Relaxed structures: Fm-3m LiF(100) on Pnnm CaCl2(010)

10 cells of LiF(100) on 3 of CaCl2(010), with [01-3] along [100]; the film is strained by −0.9% and −1.1% in the plane and +0.9% along its normal. The learned potential PET-MAD placed the film on the substrate, for up to three pairs of terminations. DFT then relaxed up to 6 Å on each side of the interface, with the rest of the substrate held and the rest of the film rigid, and the same atoms of each slab alone.

The interface (18 Ca, 36 Cl, 90 F and 90 Li atoms), relaxed in r2SCAN+rVV10:
234
Lattice="0 6.2035 0 -12.4273 0 0 0 0 50.4" pbc="T T F"
Cl -12.422 4.192 6.906
Cl -8.28 4.192 6.906
Cl -4.138 4.192 6.906
Ca -10.353 3.147 8.192
Ca -6.211 3.147 8.192
Ca -2.068 3.147 8.192
Cl -12.423 1.544 9.148
Cl -8.281 1.544 9.148
Cl -4.138 1.544 9.148
Cl -10.354 4.706 10.395
Cl -6.212 4.706 10.395
Cl -2.07 4.706 10.395
Ca -8.285 0 11.386
Ca -4.142 0 11.386
Ca 0 0 11.386
Cl -10.356 1.423 12.459
Cl -6.214 1.423 12.459
Cl -2.071 1.423 12.459
Cl -8.285 4.525 13.534
Cl -4.142 4.525 13.534
Cl 0 4.525 13.534
Ca -10.356 3.102 14.614
Ca -6.214 3.102 14.614
Ca -2.071 3.102 14.614
Cl -8.285 1.679 15.695
Cl -4.142 1.679 15.695
Cl 0 1.679 15.695
Cl -10.356 4.78 16.769
Cl -6.214 4.78 16.769
Cl -2.071 4.78 16.769
Ca -8.285 0 17.85
Ca -4.142 0 17.85
Ca 0 0 17.85
Cl -10.356 1.423 18.93
Cl -6.214 1.423 18.93
Cl -2.071 1.423 18.93
Cl -8.285 4.525 20.005
Cl -4.142 4.525 20.005
Cl 0 4.525 20.005
Ca -10.317 3.094 21.048
Ca -6.22 3.068 21.136
Ca -2.111 3.119 21.053
Cl -0.007 1.573 21.798
Cl -8.315 1.537 22.013
Cl -4.12 1.556 21.988
Cl -6.165 4.794 23.319
Cl -10.32 4.588 23.36
Cl -2.183 4.645 23.361
Ca -0.015 0.001 23.874
Ca -8.278 6.2 24.342
Ca -4.171 0.18 24.351
Cl -1.93 1.52 24.934
Cl -6.269 1.767 24.872
Cl -10.491 1.465 24.959
F -8.123 5.384 26.553
F -4.339 0.039 26.734
Li -2.392 0.809 27.294
Li -11.162 2.006 27.349
Li -5.031 2.058 27.28
Li -7.408 3.139 27.311
Li -6.245 5.766 27.282
Li -1.235 3.231 27.399
F -11.803 3.898 27.41
F -5.663 3.917 27.408
Li -9.983 4.502 27.392
Li -3.715 4.467 27.431
F -1.853 5.115 27.402
Li -8.75 0.839 27.503
F -3.176 2.631 27.468
F -9.247 2.72 27.492
F -10.538 0.115 27.591
F -6.844 1.353 27.617
F -0.558 1.382 27.552
Li -12.407 5.746 27.609
F -2.528 0.759 29.42
F -4.967 1.998 29.448
Li -3.12 2.623 29.399
Li -9.309 2.664 29.444
Li -11.798 3.86 29.435
Li -5.607 3.877 29.392
F -3.76 4.542 29.403
Li -1.88 5.122 29.416
F -6.214 5.728 29.424
Li -10.561 0.168 29.487
F -8.68 0.751 29.484
Li -6.828 1.404 29.473
Li -0.616 1.414 29.454
F -11.16 2.038 29.491
F -7.456 3.312 29.461
F -1.258 3.267 29.452
F -9.896 4.516 29.468
F -0.009 5.724 29.509
Li -4.362 0.17 29.575
Li -8.067 5.125 29.635
Li -1.248 3.269 31.45
F -10.56 0.162 31.483
F -4.356 0.162 31.48
Li -8.71 0.8 31.487
Li -2.479 0.787 31.461
F -6.829 1.403 31.47
F -0.631 1.405 31.465
Li -11.189 2.029 31.464
Li -4.969 2.042 31.463
F -3.115 2.644 31.454
F -9.309 2.65 31.478
Li -7.449 3.257 31.478
F -11.808 3.883 31.475
F -5.589 3.889 31.464
Li -9.96 4.5 31.479
Li -3.725 4.493 31.465
F -8.069 5.131 31.507
F -1.884 5.126 31.465
Li -6.206 5.741 31.491
Li -0.011 5.74 31.468
Li -10.566 0.166 33.478
Li -4.352 0.166 33.478
F -8.702 0.786 33.478
F -2.488 0.786 33.478
Li -6.837 1.407 33.478
Li -0.624 1.407 33.478
F -11.187 2.027 33.478
F -4.973 2.027 33.478
Li -9.323 2.647 33.478
Li -3.109 2.647 33.478
F -7.459 3.268 33.478
F -1.245 3.268 33.478
Li -11.808 3.888 33.478
Li -5.595 3.888 33.478
F -9.944 4.508 33.478
F -3.731 4.508 33.478
Li -8.08 5.129 33.478
Li -1.867 5.129 33.478
F -6.216 5.749 33.478
F -0.003 5.749 33.478
F -10.566 0.166 35.479
F -4.352 0.166 35.479
Li -8.702 0.786 35.479
Li -2.488 0.786 35.479
F -6.837 1.407 35.479
F -0.624 1.407 35.479
Li -11.187 2.027 35.479
Li -4.973 2.027 35.479
F -9.323 2.647 35.479
F -3.109 2.647 35.479
Li -7.459 3.268 35.479
Li -1.245 3.268 35.479
F -11.808 3.888 35.479
F -5.595 3.888 35.479
Li -9.944 4.508 35.479
Li -3.731 4.508 35.479
F -8.08 5.129 35.479
F -1.867 5.129 35.479
Li -6.216 5.749 35.479
Li -0.003 5.749 35.479
Li -10.566 0.166 37.48
Li -4.352 0.166 37.48
F -8.702 0.786 37.48
F -2.488 0.786 37.48
Li -6.837 1.407 37.48
Li -0.624 1.407 37.48
F -11.187 2.027 37.48
F -4.973 2.027 37.48
Li -9.323 2.647 37.48
Li -3.109 2.647 37.48
F -7.459 3.268 37.48
F -1.245 3.268 37.48
Li -11.808 3.888 37.48
Li -5.595 3.888 37.48
F -9.944 4.508 37.48
F -3.731 4.508 37.48
Li -8.08 5.129 37.48
Li -1.867 5.129 37.48
F -6.216 5.749 37.48
F -0.003 5.749 37.48
F -10.566 0.166 39.482
F -4.352 0.166 39.482
Li -8.702 0.786 39.482
Li -2.488 0.786 39.482
F -6.837 1.407 39.482
F -0.624 1.407 39.482
Li -11.187 2.027 39.482
Li -4.973 2.027 39.482
F -9.323 2.647 39.482
F -3.109 2.647 39.482
Li -7.459 3.268 39.482
Li -1.245 3.268 39.482
F -11.808 3.888 39.482
F -5.595 3.888 39.482
Li -9.944 4.508 39.482
Li -3.731 4.508 39.482
F -8.08 5.129 39.482
F -1.867 5.129 39.482
Li -6.216 5.749 39.482
Li -0.003 5.749 39.482
Li -10.562 0.167 41.495
Li -4.348 0.167 41.495
F -8.699 0.787 41.486
F -2.485 0.787 41.486
Li -6.834 1.408 41.495
Li -0.62 1.408 41.495
F -11.184 2.027 41.486
F -4.971 2.027 41.486
Li -9.319 2.648 41.495
Li -3.105 2.648 41.495
F -7.456 3.268 41.486
F -1.243 3.268 41.486
Li -11.805 3.889 41.495
Li -5.591 3.889 41.495
F -9.942 4.509 41.486
F -3.728 4.509 41.486
Li -8.076 5.13 41.495
Li -1.863 5.13 41.495
F -6.214 5.749 41.486
F 0 5.749 41.486
Li -8.699 0.786 43.442
Li -2.486 0.786 43.442
Li -11.185 2.027 43.442
Li -4.971 2.027 43.442
Li -7.457 3.267 43.442
Li -1.243 3.267 43.442
Li -9.942 4.508 43.442
Li -3.728 4.508 43.442
Li -6.214 5.749 43.442
Li 0 5.749 43.442
F -10.562 0.167 43.524
F -4.348 0.167 43.524
F -6.833 1.407 43.524
F -0.62 1.407 43.524
F -9.319 2.648 43.524
F -3.105 2.648 43.524
F -11.804 3.889 43.524
F -5.591 3.889 43.524
F -8.076 5.13 43.524
F -1.863 5.13 43.524

The strained slab of Fm-3m LiF(100) alone (90 F and 90 Li atoms), relaxed in r2SCAN+rVV10:
180
Lattice="0 6.2035 0 -12.4273 0 0 0 0 30.24" pbc="T T F"
F -10.57 0.176 7.088
F -4.357 0.176 7.089
Li -8.706 0.795 7.148
Li -2.494 0.795 7.148
F -6.842 1.417 7.09
F -0.628 1.417 7.088
Li -11.192 2.037 7.148
Li -4.979 2.034 7.149
F -9.327 2.658 7.089
F -3.114 2.657 7.089
Li -7.465 3.278 7.15
Li -1.25 3.277 7.147
F -11.813 3.898 7.088
F -5.599 3.898 7.09
Li -9.947 4.518 7.148
Li -3.736 4.518 7.148
F -8.085 5.139 7.089
F -1.871 5.139 7.088
Li -6.222 5.757 7.149
Li -0.007 5.758 7.147
Li -10.572 0.176 9.1
Li -4.358 0.176 9.105
F -8.707 0.797 9.114
F -2.493 0.796 9.113
Li -6.843 1.416 9.1
Li -0.63 1.417 9.102
F -11.192 2.037 9.113
F -4.978 2.037 9.114
Li -9.329 2.657 9.102
Li -3.115 2.657 9.1
F -7.464 3.278 9.114
F -1.25 3.278 9.113
Li -11.814 3.898 9.101
Li -5.6 3.898 9.1
F -9.949 4.519 9.114
F -3.735 4.518 9.114
Li -8.086 5.138 9.108
Li -1.872 5.138 9.101
F -6.221 5.759 9.114
F -0.007 5.759 9.113
F -10.572 0.176 11.116
F -4.358 0.176 11.116
Li -8.709 0.797 11.115
Li -2.494 0.796 11.116
F -6.843 1.417 11.116
F -0.63 1.417 11.116
Li -11.194 2.037 11.116
Li -4.981 2.038 11.116
F -9.329 2.658 11.116
F -3.115 2.658 11.116
Li -7.465 3.277 11.116
Li -1.252 3.278 11.115
F -11.814 3.899 11.116
F -5.601 3.898 11.116
Li -9.952 4.519 11.116
Li -3.737 4.517 11.115
F -8.086 5.139 11.115
F -1.872 5.139 11.116
Li -6.223 5.759 11.116
Li -0.009 5.759 11.115
Li -10.573 0.177 13.12
Li -4.359 0.177 13.12
F -8.709 0.797 13.12
F -2.495 0.797 13.12
Li -6.845 1.417 13.12
Li -0.631 1.417 13.12
F -11.194 2.038 13.12
F -4.98 2.038 13.12
Li -9.33 2.658 13.12
Li -3.116 2.658 13.12
F -7.466 3.278 13.12
F -1.252 3.278 13.12
Li -11.815 3.899 13.12
Li -5.602 3.899 13.12
F -9.951 4.519 13.12
F -3.738 4.519 13.12
Li -8.087 5.139 13.12
Li -1.874 5.139 13.12
F -6.223 5.76 13.12
F -0.009 5.76 13.12
F -10.573 0.177 15.121
F -4.359 0.177 15.121
Li -8.709 0.797 15.121
Li -2.495 0.797 15.121
F -6.845 1.417 15.121
F -0.631 1.417 15.121
Li -11.194 2.038 15.121
Li -4.98 2.038 15.121
F -9.33 2.658 15.121
F -3.116 2.658 15.121
Li -7.466 3.278 15.121
Li -1.252 3.278 15.121
F -11.815 3.899 15.121
F -5.602 3.899 15.121
Li -9.951 4.519 15.121
Li -3.738 4.519 15.121
F -8.087 5.139 15.121
F -1.874 5.139 15.121
Li -6.223 5.76 15.121
Li -0.009 5.76 15.121
Li -10.573 0.177 17.122
Li -4.359 0.177 17.122
F -8.709 0.797 17.122
F -2.495 0.797 17.122
Li -6.845 1.417 17.122
Li -0.631 1.417 17.122
F -11.194 2.038 17.122
F -4.98 2.038 17.122
Li -9.33 2.658 17.122
Li -3.116 2.658 17.122
F -7.466 3.278 17.122
F -1.252 3.278 17.122
Li -11.815 3.899 17.122
Li -5.602 3.899 17.122
F -9.951 4.519 17.122
F -3.738 4.519 17.122
Li -8.087 5.139 17.122
Li -1.874 5.139 17.122
F -6.223 5.76 17.122
F -0.009 5.76 17.122
F -10.573 0.177 19.124
F -4.359 0.177 19.124
Li -8.709 0.797 19.124
Li -2.495 0.797 19.124
F -6.845 1.417 19.124
F -0.631 1.417 19.124
Li -11.194 2.038 19.124
Li -4.98 2.038 19.124
F -9.33 2.658 19.124
F -3.116 2.658 19.124
Li -7.466 3.278 19.124
Li -1.252 3.278 19.124
F -11.815 3.899 19.124
F -5.602 3.899 19.124
Li -9.951 4.519 19.124
Li -3.738 4.519 19.124
F -8.087 5.139 19.124
F -1.874 5.139 19.124
Li -6.223 5.76 19.124
Li -0.009 5.76 19.124
Li -10.569 0.178 21.137
Li -4.355 0.178 21.137
F -8.706 0.797 21.128
F -2.492 0.797 21.128
Li -6.841 1.419 21.137
Li -0.627 1.419 21.137
F -11.191 2.038 21.128
F -4.978 2.038 21.128
Li -9.326 2.659 21.137
Li -3.112 2.659 21.137
F -7.463 3.279 21.128
F -1.25 3.279 21.128
Li -11.812 3.9 21.137
Li -5.598 3.9 21.137
F -9.949 4.519 21.128
F -3.735 4.519 21.128
Li -8.083 5.141 21.137
Li -1.87 5.141 21.137
F -6.221 5.76 21.128
F -0.007 5.76 21.128
Li -8.706 0.797 23.084
Li -2.493 0.797 23.084
Li -11.192 2.037 23.084
Li -4.978 2.037 23.084
Li -7.464 3.278 23.084
Li -1.25 3.278 23.084
Li -9.949 4.519 23.084
Li -3.735 4.519 23.084
Li -6.221 5.76 23.084
Li -0.007 5.76 23.084
F -10.569 0.178 23.166
F -4.355 0.178 23.166
F -6.84 1.418 23.166
F -0.627 1.418 23.166
F -9.326 2.659 23.166
F -3.112 2.659 23.166
F -11.811 3.9 23.166
F -5.598 3.9 23.166
F -8.083 5.14 23.166
F -1.869 5.14 23.166
